Relaxed surfaces of Pb2Sc14N10S3 (P-6m2)

Miller indices refer to the conventional cell with roughly a = 3.3 Å, c = 43.9 Å. A slab's termination, or an adsorbate's site, needn't be the most stable one. Unless it was free, the lattice is the bulk crystal's, which may come from another functional.

A (0001) slab (10 N, 2 Pb, 3 S and 14 Sc atoms), relaxed in r2SCAN:
29
Lattice="3.2786 0 0 -1.6393 2.8393 0 0 0 55.6502" pbc="T T F"
Pb 1.639 0.946 7.33
Sc 0 1.893 10.066
N 1.639 0.946 11.203
Sc 0 0 12.525
N 0 1.893 13.861
Sc 1.639 0.946 14.983
S 0 0 16.778
Sc 1.639 0.946 18.569
N 0 1.893 19.671
Sc 0 0 21.063
N 1.639 0.946 22.299
Sc 0 1.893 23.538
N 0 0 24.928
Sc 1.639 0.946 26.029
S 0 1.893 27.825
Sc 1.639 0.946 29.621
N 0 0 30.722
Sc 0 1.893 32.112
N 1.639 0.946 33.351
Sc 0 0 34.587
N 0 1.893 35.979
Sc 1.639 0.946 37.081
S 0 0 38.872
Sc 1.639 0.946 40.667
N 0 1.893 41.79
Sc 0 0 43.125
N 1.639 0.946 44.447
Sc 0 1.893 45.584
Pb 1.639 0.946 48.32

A (10-10) slab (40 N, 8 Pb, 12 S and 56 Sc atoms), relaxed in r2SCAN with the first 72 atoms held:
116
Lattice="3.2786 0 0 0 44.0016 0 0 0 30.9895" pbc="T T F"
Sc 0 6.711 12.182
Sc 0 15.245 12.182
N 0 19.108 12.182
N 0 24.893 12.182
Sc 0 28.756 12.182
Sc 0 37.291 12.182
Sc 1.639 4.256 13.129
N 1.639 8.057 13.129
N 1.639 13.854 13.129
Sc 1.639 17.718 13.129
S 1.639 22.001 13.129
Sc 1.639 26.284 13.129
N 1.639 30.148 13.129
N 1.639 35.945 13.129
Sc 1.639 39.746 13.129
Pb 0 1.626 14.075
N 0 5.404 14.075
Sc 0 9.171 14.075
Sc 0 12.753 14.075
N 0 16.48 14.075
Sc 0 20.206 14.075
Sc 0 23.795 14.075
N 0 27.522 14.075
Sc 0 31.249 14.075
Sc 0 34.831 14.075
N 0 38.597 14.075
Pb 0 42.376 14.075
Sc 1.639 6.711 15.022
S 1.639 10.965 15.022
Sc 1.639 15.245 15.022
N 1.639 19.108 15.022
N 1.639 24.893 15.022
Sc 1.639 28.756 15.022
S 1.639 33.036 15.022
Sc 1.639 37.291 15.022
Sc 0 4.256 15.968
N 0 8.057 15.968
N 0 13.854 15.968
Sc 0 17.718 15.968
S 0 22.001 15.968
Sc 0 26.284 15.968
N 0 30.148 15.968
N 0 35.945 15.968
Sc 0 39.746 15.968
Pb 1.639 1.626 16.914
N 1.639 5.404 16.914
Sc 1.639 9.171 16.914
Sc 1.639 12.753 16.914
N 1.639 16.48 16.914
Sc 1.639 20.206 16.914
Sc 1.639 23.795 16.914
N 1.639 27.522 16.914
Sc 1.639 31.249 16.914
Sc 1.639 34.831 16.914
N 1.639 38.597 16.914
Pb 1.639 42.376 16.914
Sc 0 6.711 17.861
S 0 10.965 17.861
Sc 0 15.245 17.861
N 0 19.108 17.861
N 0 24.893 17.861
Sc 0 28.756 17.861
S 0 33.036 17.861
Sc 0 37.291 17.861
Sc 1.639 4.256 18.807
N 1.639 8.057 18.807
N 1.639 13.854 18.807
Sc 1.639 17.718 18.807
Sc 1.639 26.284 18.807
N 1.639 30.148 18.807
N 1.639 35.945 18.807
Sc 1.639 39.746 18.807
S 1.639 22.001 7.26
Sc 0 20.298 8.456
Sc 0 23.704 8.456
N 1.639 19.183 9.364
N 1.639 24.819 9.364
S 0 22.001 10.279
Sc 0 17.795 10.439
Sc 0 26.207 10.439
Sc 0 4.303 10.469
Sc 0 39.698 10.469
Pb 1.639 1.642 11.023
Pb 1.639 42.36 11.023
N 1.639 5.438 11.236
N 1.639 38.563 11.236
N 1.639 16.505 11.269
Sc 1.639 20.247 11.268
Sc 1.639 23.755 11.268
N 1.639 27.497 11.269
N 0 5.483 19.674
Sc 0 9.204 19.721
Sc 0 12.716 19.723
N 0 16.458 19.721
N 0 27.543 19.721
Sc 0 31.285 19.723
Sc 0 34.798 19.721
N 0 38.519 19.674
Pb 0 1.576 19.757
Pb 0 42.426 19.757
Sc 1.639 6.765 20.543
Sc 1.639 37.236 20.543
Sc 1.639 15.168 20.551
Sc 1.639 28.834 20.551
S 1.639 10.962 20.711
S 1.639 33.039 20.711
N 0 8.147 21.618
N 0 13.78 21.626
N 0 30.221 21.626
N 0 35.854 21.618
Sc 1.639 9.257 22.533
Sc 1.639 12.665 22.535
Sc 1.639 31.337 22.535
Sc 1.639 34.745 22.533
S 0 10.96 23.728
S 0 33.042 23.728

A (10-13) slab (40 N, 8 Pb, 12 S and 56 Sc atoms), relaxed in r2SCAN with the first 73 atoms held:
116
Lattice="3.2786 0 0 1.6393 44.8185 0 0 0 30.5909" pbc="T T F"
Sc 1.639 25.625 11.637
Sc 1.639 8.104 12.101
N 3.279 12.882 12.062
N 1.639 18.22 12.131
Sc 3.279 23.002 12.093
N 1.639 38.074 12.118
N 1.639 29.419 12.371
Sc 3.279 5.509 12.562
Sc 1.639 11.621 12.782
Sc 3.279 16.675 12.796
N 3.279 26.66 12.801
Sc 3.279 36.611 12.799
Pb 1.639 41.783 12.836
Sc 1.639 2.919 13.025
N 1.639 23.9 13.231
S 3.279 9.686 13.371
Pb 3.279 0.157 13.454
N 1.639 15.28 13.49
Sc 3.279 30.319 13.509
N 1.639 35.11 13.473
S 3.279 20.88 13.61
N 1.639 6.651 13.747
Sc 1.639 27.693 13.965
N 3.279 3.867 14.173
Sc 3.279 13.888 14.184
Sc 1.639 18.939 14.198
Sc 3.279 33.836 14.19
Sc 1.639 38.841 14.195
Sc 3.279 25.086 14.424
N 1.639 12.342 14.849
S 1.639 31.895 14.778
Sc 3.279 7.565 14.888
N 3.279 17.681 14.919
Sc 1.639 22.462 14.88
N 3.279 37.534 14.906
N 3.279 28.879 15.158
Sc 1.639 4.969 15.35
Sc 3.279 11.082 15.569
Sc 1.639 16.136 15.584
N 1.639 26.121 15.588
Sc 1.639 36.072 15.587
Pb 3.279 41.244 15.624
Sc 3.279 2.38 15.813
N 3.279 23.36 16.018
S 1.639 9.146 16.159
Pb 3.279 44.436 16.242
N 3.279 14.741 16.278
Sc 1.639 29.78 16.297
N 3.279 34.57 16.26
S 1.639 20.341 16.398
N 3.279 6.111 16.535
Sc 3.279 27.153 16.752
N 1.639 3.327 16.96
Sc 1.639 13.348 16.972
Sc 3.279 18.399 16.986
Sc 1.639 33.297 16.978
Sc 3.279 38.302 16.982
Sc 1.639 24.546 17.212
N 3.279 11.802 17.637
S 3.279 31.355 17.566
Sc 1.639 7.025 17.676
N 1.639 17.141 17.706
Sc 3.279 21.923 17.668
N 1.639 36.995 17.693
N 1.639 28.339 17.946
Sc 3.279 4.43 18.138
Sc 1.639 10.542 18.357
Sc 3.279 15.596 18.371
N 3.279 25.581 18.376
Sc 3.279 35.532 18.374
Pb 1.639 40.704 18.412
N 1.639 22.821 18.806
S 3.279 8.607 18.946
Pb 3.279 1.42 7.497
Sc 1.639 4.138 7.706
S 3.279 21.856 7.784
N 3.279 5.037 8.723
Sc 1.639 20.046 8.693
Sc 1.639 23.415 9.13
Sc 3.279 26.21 9.12
N 3.279 18.789 9.405
Pb 3.279 42.139 9.894
Sc 1.639 6.019 9.981
N 1.639 27.187 10.115
Sc 3.279 3.392 10.247
Sc 1.639 17.221 10.189
Pb 1.639 0.59 10.308
N 3.279 24.45 10.38
N 3.279 15.835 10.782
S 1.639 21.444 10.786
N 3.279 7.168 11.063
Sc 3.279 28.26 11.339
N 1.639 4.406 11.419
Sc 3.279 19.519 11.439
Sc 1.639 14.401 11.501
Sc 3.279 39.339 11.536
N 1.639 14.184 19.031
Sc 3.279 29.226 19.075
N 1.639 34.044 19.061
N 1.639 5.623 19.359
Sc 1.639 26.564 19.416
Sc 3.279 12.78 19.608
Sc 3.279 32.722 19.724
Sc 1.639 37.696 19.732
Sc 3.279 6.598 20.448
N 1.639 11.205 20.405
S 1.639 30.8 20.363
N 3.279 36.447 20.407
N 3.279 27.883 20.745
Sc 1.639 34.943 21.013
Sc 3.279 9.932 21.079
Sc 1.639 28.774 21.845
N 3.279 33.419 21.79
S 1.639 8.041 21.931
Sc 1.639 32.133 22.471
S 3.279 30.241 23.325
